Relaxed crystal structures

AcPtSb (P63/mmc), relaxed in r2SCAN+rVV10:
{"group": "P6_3/mmc", "cell": {"a": 4.631, "c": 8.709}, "sites": [["Ac", "2a", 0, 0, 0], ["Pt", "2c", "1/3", "2/3", 0.25], ["Sb", "2d", "1/3", "2/3", 0.75]]}

AcPdSb (F-43m), relaxed in r2SCAN+rVV10:
{"group": "F-43m", "cell": {"a": 6.988}, "sites": [["Ac", "4a", 0, 0, 0], ["Pd", "4c", 0.25, 0.25, 0.25], ["Sb", "4b", 0.5, 0.5, 0.5]]}
